Relaxed surfaces of Ge3N4 (P31c)

Miller indices refer to the conventional cell with roughly a = 8.2 Å, c = 5.9 Å. A slab's termination, or an adsorbate's site, needn't be the most stable one. Unless it was free, the lattice is the bulk crystal's, which may come from another functional.

A (21-31) slab (60 Ge and 80 N atoms), relaxed in r2SCAN with the first 52 atoms held:
140
Lattice="10.1372 0 0 -3.6322 13.979 0 0 0 26.6254" pbc="T T F"
N 8.6 5.04 11.131
Ge 7.812 6.713 11.103
Ge 2.744 6.63 11.244
Ge 6.408 11.441 11.245
Ge 7.417 3.663 11.433
N 5.763 4.474 11.364
N 7.352 9.923 11.605
Ge -1.2 13.311 11.677
Ge 0.692 2.026 11.849
N 9.432 0.839 11.858
N 1.377 5.602 11.918
N 2.267 1.129 12.055
N 0.051 9.992 12.214
Ge 1.825 9.511 12.267
N 2.965 10.952 12.327
N 5.168 1.336 12.521
N 3.992 6.514 12.597
N 7.307 7.228 12.794
N 5.58 11.986 12.799
Ge 4.819 4.89 12.869
N 7.692 2.911 13.082
Ge 6.894 8.998 13.134
Ge 3.527 1.896 13.162
N 0.527 3.223 13.241
N 3.428 3.731 13.198
N -1.242 12.503 13.33
Ge 5.525 13.736 13.312
Ge 1.787 4.563 13.379
N 5.12 9.184 13.581
Ge 4.332 10.856 13.553
Ge 6.559 1.606 13.695
Ge -0.737 10.773 13.693
N 2.283 8.617 13.814
Ge 3.937 7.807 13.883
N 7.504 0.087 14.055
Ge 9.089 3.476 14.126
N 5.952 4.983 14.307
Ge 7.349 6.169 14.299
N -2.103 9.745 14.368
N -1.213 5.272 14.504
N 0.203 0.156 14.664
Ge -1.655 13.654 14.717
N 3.117 1.116 14.776
N 1.688 5.479 14.97
N 0.511 10.658 15.046
N 5.732 2.151 15.249
N 3.826 11.371 15.244
Ge 1.339 9.033 15.318
N 4.212 7.054 15.532
Ge 0.046 6.039 15.612
N -0.052 7.875 15.647
Ge 3.414 13.142 15.584
N 5.607 6.892 7.016
N -1.456 7.267 7.44
Ge 4.174 7.74 7.394
N 2.37 7.134 7.53
N 2.349 3.679 7.79
N 6.791 11.92 7.919
N 0.012 12.638 7.861
Ge 7.015 7.474 8.072
N 1.513 8.033 8.11
N 3.977 9.378 8.147
Ge -2.045 10.701 8.219
N 6.892 9.353 8.313
N 5.511 4.18 8.373
Ge 3.512 0.3 8.471
Ge 2.287 5.348 8.472
Ge 5.454 10.452 8.513
N 1.809 0.838 8.576
Ge -0.252 7.232 8.716
N 9.168 0.532 8.825
Ge 1.391 2.603 8.772
Ge -3.172 13.497 8.944
Ge 5.876 2.676 9.109
N 0.627 5.691 9.155
Ge 2.463 9.267 9.214
N 4.857 1.211 9.328
N -0.68 10.413 9.359
Ge 0.522 11.8 9.376
N 2.135 11.012 9.58
Ge 5.35 5.362 9.729
N 3.539 5.861 9.764
N 6.518 6.789 9.777
N 5.01 11.168 10.116
N 7.284 2.314 10.219
Ge 8.312 0.766 10.341
N 0.629 3.076 10.356
N -0.936 7.748 10.442
N -2.554 12.695 10.572
Ge 0.216 4.862 10.698
Ge 3.378 11.743 10.735
N 0.373 13.03 10.794
N 3.31 13.553 10.802
N 2.358 8.414 10.863
Ge -1.12 9.478 10.902
Ge 5.308 0.347 10.97
Ge 5.731 3.885 15.746
N 7.186 7.363 15.679
N 9.015 2.689 15.801
Ge -1.705 8.702 15.817
N 1.653 13.332 16.024
Ge 4.453 1.031 16.083
Ge 9.575 0.968 16.12
Ge 3.114 5.745 16.144
N -1.171 12.738 16.268
Ge 0.502 11.936 16.409
Ge 5.622 7.628 16.562
N 4.206 4.373 16.726
N 2.477 9.071 16.725
Ge 3.862 10.251 16.707
N 4.59 13.895 16.821
N 5.47 9.414 16.987
N 6.843 4.397 17.121
N -0.358 5.22 17.227
Ge 8.545 3.778 17.296
N -1.796 9.604 17.42
N 0.7 0.845 17.484
N 2.323 6.286 17.735
N 3.902 1.412 17.757
Ge 5.087 12.609 17.947
Ge -1.85 13.312 17.904
N 0.769 11.114 18.087
N 3.703 11.492 18.075
N 6.751 12.045 18.132
Ge 6.771 10.16 18.204
Ge 3.736 3.104 18.273
Ge 1.095 5.085 18.252
Ge 5.509 5.076 18.304
N 5.497 6.898 18.254
Ge 2.141 8.056 18.287
Ge -0.215 9.61 18.308
Ge 0.493 2.309 18.469
N 1.864 3.481 18.652
N 9.067 2.976 18.818
N 0.444 8.121 18.887
Ge 5.01 8.45 19.288
N 3.286 8.829 19.448
Ge 2.433 11.011 19.446
N 4.724 4.015 19.48
N 6.307 9.52 19.81

A (3-1-21) slab (60 Ge and 80 N atoms), relaxed in r2SCAN with the first 52 atoms held:
140
Lattice="10.1372 0 0 3.6322 13.979 0 0 0 26.6001" pbc="T T F"
Ge 5.589 4.426 10.988
Ge 5.608 11.194 10.982
N 3.996 7.852 11.107
Ge 0.437 0.095 11.231
N 12.545 13.324 11.31
Ge 3.059 6.296 11.419
N 5.419 12.896 11.651
Ge 5.657 8.144 11.802
Ge 10.676 10.681 11.849
N 7.189 4.731 11.852
N 9.194 9.577 11.902
N 10.232 4.369 12.034
N 4.185 4.983 12.027
N 12.24 9.745 12.088
Ge 1.319 3.012 12.246
N 5.768 9.915 12.301
N 3.974 0.873 12.438
N 7.02 1.116 12.496
N 0.548 1.385 12.542
N 1.835 6.765 12.711
Ge 11.595 13.563 12.872
N 10.488 12.088 13.018
Ge 6.526 13.479 13.013
N 8.929 6.779 13.115
Ge 10.486 5.793 13.187
Ge 7.329 5.875 13.265
N 5.925 7.054 13.252
Ge 5.456 1.359 13.431
Ge 12.226 8.461 13.403
Ge 9.07 8.569 13.437
N 7.477 11.995 13.557
Ge 3.917 4.238 13.681
N 2.256 3.488 13.759
Ge 6.54 10.439 13.869
N 5.267 3.06 14.101
Ge 0.387 0.846 14.299
N 10.669 8.874 14.301
Ge 9.138 12.288 14.252
N 12.675 13.72 14.352
N 3.576 8.513 14.484
N 7.666 9.126 14.477
N 5.583 13.888 14.537
Ge 4.799 7.155 14.695
N 5.616 0.08 14.751
N 7.454 5.016 14.887
N 10.5 5.26 14.946
N 4.028 5.529 14.992
N 5.316 10.908 15.161
Ge 1.306 3.727 15.322
N 10.336 2.253 15.467
Ge 6.374 3.644 15.463
N 12.409 10.923 15.565
N 5.362 1.499 7.23
N 2.141 1.585 7.181
N 6.833 9.977 7.171
Ge 3.774 2.266 7.345
N 10.784 6.942 7.399
N 3.856 7.057 7.512
Ge 7.926 8.705 7.521
N 7.819 6.897 7.683
N 8.701 12.38 7.794
N 3.554 3.906 8.113
N 5.56 12.485 8.143
Ge 9.525 6.089 8.204
Ge 2.212 7.195 8.223
Ge 7.189 11.489 8.183
N 12.531 12.503 8.185
Ge 5.258 0.077 8.408
Ge 4.264 5.594 8.396
Ge 2.125 0.334 8.452
Ge 3.945 11.824 8.546
N 10.522 3.9 8.71
N 9.107 9.121 8.938
Ge 10.697 9.876 9.01
N 12.147 8.856 9.119
Ge 9.896 2.315 9.169
Ge 2.113 4.006 9.267
Ge 7.151 6.579 9.416
N 6.755 0.219 9.544
N 3.694 0.479 9.469
N 0.619 0.77 9.518
N 5.72 5.457 9.478
N 2.547 5.798 9.703
Ge 11.615 12.852 9.706
N 8.733 5.722 9.789
N 4.17 10.69 9.971
N 7.155 11.015 10.033
N 10.759 11.267 10.139
N 8.455 2.642 10.224
Ge 8.069 9.513 10.448
N 6.97 8.013 10.544
Ge 3.078 9.353 10.56
Ge 6.971 1.608 10.703
N 5.435 2.635 10.688
Ge 3.828 1.704 10.783
N 2.401 2.903 10.761
Ge 8.748 4.332 10.95
Ge 3.824 9.952 15.618
Ge 10.813 10.047 15.692
N 9.433 11.25 15.753
Ge 5.556 12.586 15.819
Ge 8.926 5.504 15.862
Ge 12.577 12.719 15.907
N 7.389 2.208 16.076
Ge 7.268 8.376 16.156
Ge 6.49 0.631 16.285
N 5.56 7.717 16.329
N 8.631 7.181 16.424
N 2.481 3.633 16.736
Ge 3.813 4.9 16.677
Ge 9.073 2.5 16.819
N 4.053 13.064 16.79
N 6.989 12.482 16.907
N 5.46 4.089 17.001
N 11.258 13.374 17.024
N 9.142 4.309 17.239
Ge 8.262 11.169 17.229
N 10.948 9.144 17.276
N 3.766 9.6 17.416
N 5.235 1.052 17.586
N 7.976 9.379 17.588
N 3.324 6.297 17.667
Ge 9.521 8.127 17.697
Ge 4.172 7.893 17.784
Ge 0.745 0.485 17.905
Ge 7.582 13.788 18.044
Ge 5.013 2.747 18.113
N 9.769 1.769 18.331
N 2.417 0.885 18.424
Ge 10.685 12.275 18.389
Ge 12.312 9.668 18.467
Ge 2.319 3.11 18.578
N 8.868 12.341 18.602
Ge 9.786 4.97 18.85
N 10.244 6.798 18.756
Ge 1.968 6.505 18.936
N 11.831 11.247 19.162
N 3.927 3.313 19.344
N 1.402 4.614 19.309
N 2.842 8.125 19.343

A (21-30) slab (48 Ge and 64 N atoms), relaxed in r2SCAN with the first 47 atoms held:
112
Lattice="5.9397 0 0 0 21.7342 0 0 0 24.255" pbc="T T F"
Ge 4.179 16.431 10.051
N 4.322 10.5 10.24
Ge 5.939 1.397 10.428
Ge 4.179 8.689 10.537
Ge 1.209 14.091 10.501
Ge 2.969 0.247 10.65
N 4.322 5.281 10.683
N 3.33 20.182 10.748
Ge 1.209 7.489 10.768
Ge 5.939 11.221 10.773
N 5.685 13.048 10.81
N 2.715 13.063 10.768
Ge 5.939 4.458 11.042
Ge 1.209 17.231 10.975
N 1.352 5.697 11.164
N 4.322 1.297 11.32
N 1.352 0.672 11.44
N 2.715 8.234 11.526
N 5.685 8.278 11.517
N 1.203 15.524 11.644
N 4.173 15.524 11.644
Ge 4.179 13.691 11.656
Ge 2.969 5.225 11.927
N 1.352 18.47 12.328
Ge 2.969 19.367 12.356
N 0.36 10.867 12.54
N 2.715 3.542 12.639
N 5.685 3.513 12.605
Ge 4.179 2.459 12.739
N 4.322 18.262 12.929
Ge 5.939 9.159 13.117
Ge 1.209 0.119 13.19
Ge 4.179 16.451 13.226
Ge 2.969 8.01 13.339
N 3.33 6.21 13.437
N 4.322 13.043 13.372
Ge 1.209 15.251 13.457
Ge 5.939 18.984 13.462
N 2.715 20.825 13.456
N 5.685 20.81 13.499
Ge 1.209 3.259 13.664
Ge 5.939 12.22 13.731
N 1.352 13.46 13.853
N 4.322 9.059 14.009
N 1.352 8.434 14.129
N 2.715 15.996 14.214
N 5.685 16.04 14.206
N 1.226 2.84 6.923
N 0.461 17.125 6.947
N 5.731 9.591 6.988
N 2.639 9.637 7.063
Ge 2.726 3.462 7.498
Ge 4.169 0.574 7.581
N 4.253 2.616 7.591
Ge 4.192 9.091 7.575
N 4.362 19.368 7.922
Ge 5.86 3.362 8.024
N 2.783 5.269 7.997
N 3.538 12.347 8.03
N 5.666 5.267 8.059
Ge 1.184 9.5 8.096
Ge 0.244 15.844 8.14
Ge 5.892 18.473 8.062
Ge 1.247 6.155 8.219
Ge 3.187 14.023 8.33
N 1.405 19.615 8.409
Ge 1.187 21.352 8.464
N 4.413 15.305 8.597
N 2.689 0.521 8.845
N 1.467 14.645 8.755
N 5.634 0.463 8.857
Ge 4.211 5.987 8.966
N 1.213 7.749 8.969
N 4.175 7.784 8.965
Ge 3.105 19.18 9.169
N 1.329 10.679 9.583
Ge 2.953 11.577 9.58
N 5.821 17.25 9.696
N 0.329 3.117 9.83
N 2.755 17.54 9.983
N 1.225 1.566 14.337
N 4.202 1.578 14.321
Ge 4.148 21.504 14.331
Ge 2.978 13.101 14.701
N 1.3 4.562 14.927
Ge 2.921 5.367 14.998
N 2.784 11.327 15.342
N 5.74 11.281 15.323
N 0.287 18.673 15.29
Ge 4.23 10.213 15.501
N 4.162 4.233 15.581
Ge 5.894 16.877 15.882
Ge 4.185 2.428 15.982
Ge 1.235 7.756 15.966
Ge 1.308 10.592 16.002
Ge 5.856 4.612 16.089
Ge 2.911 15.829 16.095
Ge 0.052 20.283 16.091
N 4.331 20.996 16.076
Ge 1.233 1.511 16.219
N 2.769 6.745 16.2
N 3.189 14.022 16.256
N 5.8 6.522 16.455
Ge 4.31 7.549 16.631
N 5.876 2.748 16.724
N 1.276 21.424 16.666
N 4.345 16.677 16.794
N 1.385 16.414 16.876
N 2.886 1.705 16.988
N 4.333 9.249 17.025
N 1.286 9.183 17.054
Ge 3.112 21.526 17.54

A (20-21) slab (48 Ge and 64 N atoms), relaxed in r2SCAN with the first 46 atoms held:
112
Lattice="8.2148 0 0 4.1074 13.8468 0 0 0 26.2159" pbc="T T F"
Ge 3.773 8.862 10.903
N 4.107 12.331 10.879
N 8.215 7.842 10.955
N 6.889 3.486 11.25
N 9.315 12.295 11.229
Ge 6.821 1.649 11.386
Ge 6.546 7.181 11.354
Ge 5.836 12.022 11.407
N 4.107 4.076 11.464
N 9.443 5.127 11.636
Ge 9.64 6.964 11.716
N 6.721 13.616 11.675
N 5.335 8.491 11.801
Ge 1.728 1.351 11.884
Ge 10.929 11.724 11.904
N 11.035 9.912 12.081
N 5.208 1.323 12.208
Ge 8.458 13.545 12.289
N 8.215 1.032 12.405
Ge 7.88 4.511 12.387
Ge 4.351 2.848 12.81
N 6.928 6.045 12.757
N 5.887 11.202 13.053
N 2.613 2.341 13.162
N 9.994 7.512 13.435
Ge 5.532 9.428 13.382
N 10.996 12.471 13.588
Ge 10.654 9.211 13.744
N 8.215 3.58 13.931
Ge 7.88 0.111 13.954
N 8.215 12.938 14.007
N 5.208 3.544 14.28
N 6.889 8.582 14.302
Ge 6.821 6.745 14.438
Ge 6.546 12.277 14.406
Ge 1.728 3.271 14.458
N 4.107 9.171 14.515
N 2.613 4.865 14.727
N 9.443 10.223 14.688
Ge 9.64 12.06 14.768
Ge 9.943 6.447 14.935
N 5.335 13.587 14.852
Ge 6.821 2.973 14.956
N 6.928 1.161 15.133
Ge 4.351 4.794 15.34
N 5.208 6.419 15.26
N 5.949 1.151 6.903
N 5.641 11.266 7.335
N 2.967 2.027 7.592
N 4.104 7.088 7.647
Ge 9.587 13.602 7.798
N 8.288 2.988 7.965
Ge 6.358 12.73 7.955
Ge 3.753 3.476 8.118
N 9.361 7.203 8.069
Ge 6.703 2.218 8.173
N 10.896 12.331 8.291
N 8.13 12.786 8.405
Ge 5.599 7.055 8.492
N 1.185 0.133 8.629
Ge 1.434 1.999 8.573
N 6.698 8.501 8.597
Ge 10.894 10.568 8.598
N 5.453 3.518 8.684
Ge 2.706 6.625 8.732
Ge 5.835 10.12 8.693
N 2.838 4.776 9.037
N 9.267 10.052 9.126
Ge 8.487 8.283 9.156
N 4.099 9.765 9.311
Ge 11.987 13.353 9.39
N 6.789 0.945 9.691
Ge 8.418 11.546 9.798
N 5.961 6.102 10.006
N 6.689 11.07 10.111
Ge 5.541 4.349 10.331
N 1.749 2.419 10.408
N 2.826 7.345 10.553
Ge 2.416 4.112 10.697
Ge 7.878 9.629 15.434
N 8.21 6.142 15.475
Ge 4.301 7.894 15.806
N 6.903 11.146 15.823
N 1.818 2.467 16.12
N 2.567 7.517 16.177
Ge 1.444 0.715 16.394
N 10.057 12.552 16.508
N 6.919 3.708 16.654
Ge 6.554 0.415 16.767
N 8.168 8.744 17.042
N 4.062 4.239 17.071
Ge 7.962 5.221 17.13
N 5.171 8.592 17.315
N 6.914 13.693 17.304
Ge 6.984 11.846 17.543
N 8.241 0.46 17.564
Ge 5.448 3.283 17.599
Ge 2.338 3.587 17.612
Ge 9.892 8.239 17.628
Ge 6.783 7.779 17.695
N 5.401 1.465 17.77
N 10.777 9.914 17.911
Ge 4.326 10.044 17.892
N 9.492 4.946 17.96
N 6.73 6.132 18.144
Ge 3.68 1.099 18.234
Ge 9.821 11.584 18.206
N 5.243 11.523 18.265
N 8.159 11.331 18.727
Ge 4.077 12.886 18.651
N 2.983 2.507 18.949
N 10.772 12.569 19.39

A (30-31) slab (60 Ge and 80 N atoms), relaxed in r2SCAN with the first 49 atoms held:
140
Lattice="8.2148 0 0 4.1074 19.1869 0 0 0 24.7882" pbc="T T F"
N 5.335 8.385 10.549
N 2.82 9.832 10.6
Ge 9.64 6.864 10.709
N 6.721 16.2 10.67
N 6.889 3.356 10.801
N 4.107 3.972 10.919
N 1.228 5.038 10.922
Ge 6.821 1.564 11.228
N 4.107 17.546 11.231
N 5.887 11.261 11.355
N 9.315 17.566 11.582
N 2.781 12.599 11.68
Ge 1.728 1.349 11.767
Ge 7.88 4.549 11.761
Ge 3.773 14.125 11.806
Ge 5.836 17.325 11.801
N 6.721 18.942 11.812
N 6.928 6.123 11.882
Ge 5.532 9.562 11.962
N 8.215 13.126 12.02
N 5.208 1.373 12.092
N 8.215 1.117 12.332
N 1.779 7.678 12.319
Ge 10.929 17.11 12.339
Ge 4.351 2.974 12.443
Ge 2.439 9.406 12.354
Ge 8.458 18.969 12.429
Ge 6.546 12.537 12.519
N 5.335 13.901 12.751
N 11.035 15.349 12.803
N 2.613 2.53 12.872
Ge 9.64 12.381 12.911
N 6.889 8.873 13.004
N 4.107 9.489 13.121
N 9.443 10.555 13.124
N 8.215 3.876 13.433
Ge 6.821 7.081 13.43
N 5.887 16.777 13.557
N 5.208 3.896 13.784
N 10.996 18.115 13.883
Ge 7.88 0.454 14.008
Ge 1.728 3.654 14.003
N 2.613 5.271 14.015
Ge 1.728 6.866 13.969
Ge 7.88 10.065 13.964
N 6.928 11.639 14.084
Ge 5.532 15.078 14.164
N 8.215 18.642 14.222
N 5.208 6.89 14.294
N 5.886 0.362 6.913
N 9.441 6.386 7.044
Ge 3.771 12.853 7.144
N 6.799 7.832 7.211
N 2.954 1.288 7.403
N 10.891 14.187 7.468
N 8.292 2.277 7.641
Ge 5.231 6.68 7.56
Ge 3.788 2.761 7.746
N 9.397 9.39 7.673
Ge 8.586 7.755 7.836
Ge 5.96 9.285 7.806
Ge 2.676 5.991 7.94
N 4.339 8.589 7.897
N 5.649 15.868 7.927
Ge 9.625 18.183 7.926
Ge 6.694 1.567 8.021
N 5.47 2.963 8.292
Ge 6.361 17.415 8.303
Ge 1.438 1.393 8.416
N 2.884 4.225 8.406
N 6.742 10.773 8.42
Ge 8.574 10.652 8.477
N 10.863 17.071 8.704
N 8.14 17.563 8.688
N 5.282 18.759 8.756
N 4.099 11.929 8.936
Ge 10.92 15.203 8.915
N 5.857 5.833 9.141
N 9.3 11.981 9.432
Ge 5.778 15.03 9.509
N 2.853 6.938 9.583
Ge 3.723 8.524 9.611
Ge 5.778 11.85 9.591
N 6.691 13.432 9.62
Ge 11.948 18.249 9.585
N 6.831 0.596 9.684
N 8.241 7.585 9.736
Ge 5.545 4.125 9.75
N 9.331 14.998 9.909
N 1.767 2.158 10.129
Ge 2.772 11.597 10.118
N 4.076 14.785 10.144
Ge 2.424 3.877 10.175
Ge 8.433 13.438 10.202
Ge 6.591 7.031 10.31
Ge 8.48 16.573 10.262
Ge 6.841 3.389 14.524
Ge 10.62 14.918 14.532
Ge 4.374 5.294 14.622
N 8.204 6.689 14.574
Ge 4.256 8.423 14.608
N 10.019 13.162 14.597
Ge 6.521 18.069 14.716
N 1.218 0.219 14.977
N 6.877 1.627 15
N 2.555 8.066 15.075
N 6.894 14.488 15.147
Ge 9.665 17.912 15.088
N 4.113 15.002 15.335
N 9.469 16.078 15.318
Ge 6.984 12.718 15.543
N 1.725 3.066 15.752
N 8.198 9.659 15.753
N 5.212 9.359 15.944
N 6.825 4.469 16.021
Ge 7.89 15.658 16.127
Ge 7.859 5.993 16.327
N 2.689 10.743 16.256
Ge 4.443 10.896 16.307
Ge 10.197 12.419 16.338
Ge 6.851 8.657 16.434
N 7.084 17.293 16.399
Ge 1.39 1.353 16.504
N 4.056 4.901 16.471
N 5.448 12.404 16.549
Ge 2.251 4.572 16.64
Ge 9.933 8.924 16.604
Ge 4.269 13.83 16.678
N 9.751 18.737 16.753
Ge 6.628 1.206 16.853
N 8.402 13.083 16.858
Ge 5.431 3.888 17.028
Ge 7.969 18.847 17.097
N 9.451 5.848 17.162
N 6.734 7.13 17.193
N 8.514 14.22 17.349
N 2.91 1.029 17.454
N 8.226 1.208 17.644
N 2.874 13.379 17.565
N 5.401 2.287 17.674

A (2-1-11) slab (48 Ge and 64 N atoms), relaxed in r2SCAN with the first 44 atoms held:
112
Lattice="10.1372 0 0 0.1518 10.1361 0 0 0 27.4725" pbc="T T F"
Ge 7.006 1.201 11.162
N 9.065 8.962 11.161
Ge 3.849 1.262 11.258
N 5.448 2.175 11.332
N 2.288 5.415 11.3
Ge 0.589 9.708 11.266
N 1.939 8.464 11.389
N 2.445 2.409 11.531
Ge 8.746 3.737 12.017
Ge 5.589 3.834 12.077
N 7.008 7.35 12.52
N 3.974 0.036 12.625
N 7.02 0.258 12.74
Ge 8.114 8.816 12.735
N 0.548 0.508 12.85
Ge 3.059 5.544 12.948
Ge 3.046 8.701 12.852
Ge 1.319 2.158 12.955
N 7.189 3.921 12.989
N 3.996 7.129 13.021
N 0.095 3.526 13.078
N 4.185 4.123 13.22
Ge 5.456 0.267 13.707
Ge 5.657 7.245 13.766
N 9.194 8.611 14.209
N 1.835 5.687 14.314
N 2.103 8.73 14.43
Ge 0.539 9.696 14.424
N 2.256 2.254 14.54
Ge 0.349 4.629 14.541
Ge 3.917 3.001 14.645
Ge 7.329 4.69 14.637
N 8.929 5.603 14.71
N 5.768 8.843 14.678
N 5.267 1.757 14.768
N 5.925 5.837 14.909
Ge 2.089 7.166 15.396
Ge 9.07 7.262 15.455
N 0.199 0.643 15.898
N 7.454 3.464 16.003
Ge 1.306 2.108 16.114
N 0.363 3.686 16.119
Ge 6.374 1.994 16.23
N 4.028 3.937 16.229
N 2.214 1.85 7.353
N 5.219 9.004 7.482
N 5.435 2.021 7.749
N 8.953 5.383 7.725
Ge 6.845 3.109 8.039
N 6.076 4.877 8.049
N 2.089 8.89 7.997
N 9.091 8.932 7.989
N 8.384 2.335 8.084
Ge 3.677 2.456 8.138
Ge 3.804 8.234 8.111
Ge 7.435 6.098 8.156
Ge 0.449 8.098 8.214
Ge 5.383 0.288 8.531
Ge 1.945 0.551 8.539
N 3.531 3.913 9.204
N 3.741 6.835 9.22
Ge 4.74 5.26 9.34
N 0.786 6.693 9.27
Ge 9.752 5.266 9.369
N 3.712 0.746 9.47
Ge 9.541 2.184 9.472
N 7.132 7.263 9.52
Ge 8.125 8.849 9.523
N 0.497 3.685 9.635
N 6.749 0.078 9.718
N 0.556 0.699 9.743
Ge 2.215 6.946 10.349
Ge 2.131 3.814 10.407
N 5.645 5.232 10.926
N 8.71 5.257 10.938
N 8.504 2.229 11.007
Ge 7.171 6.261 11.08
Ge 4.773 5.597 16.309
Ge 6.522 8.979 16.345
N 7.352 0.417 16.368
N 0.538 7.4 16.381
N 3.556 6.973 16.482
N 7.654 7.555 16.626
Ge 8.923 3.691 17.029
Ge 8.998 0.528 17.16
N 2.458 1.87 17.495
N 5.321 9.101 17.718
N 5.494 2.009 17.843
Ge 3.91 2.938 17.795
N 5.66 5.64 17.947
N 8.696 5.149 18.032
Ge 7.345 6.37 18.041
Ge 3.79 8.13 17.968
N 9.087 2.164 18.054
Ge 0.752 8.161 18.09
N 2.277 9.17 18.09
N 9.528 9.37 18.402
Ge 5.449 0.433 18.904
Ge 2.389 0.669 18.938
Ge 4.281 5.578 19.204
N 3.478 3.996 19.271
Ge 9.742 5.724 19.431
Ge 8.108 8.847 19.425
Ge 10.07 2.534 19.497
N 0.847 6.995 19.474
N 3.691 7.187 19.575
N 8.045 7.036 19.656
N 6.963 0.069 19.817
N 3.943 0.743 19.837
N 1.326 1.65 20.134
N 0.252 4.156 20.168
Ge 2.19 3.416 20.812
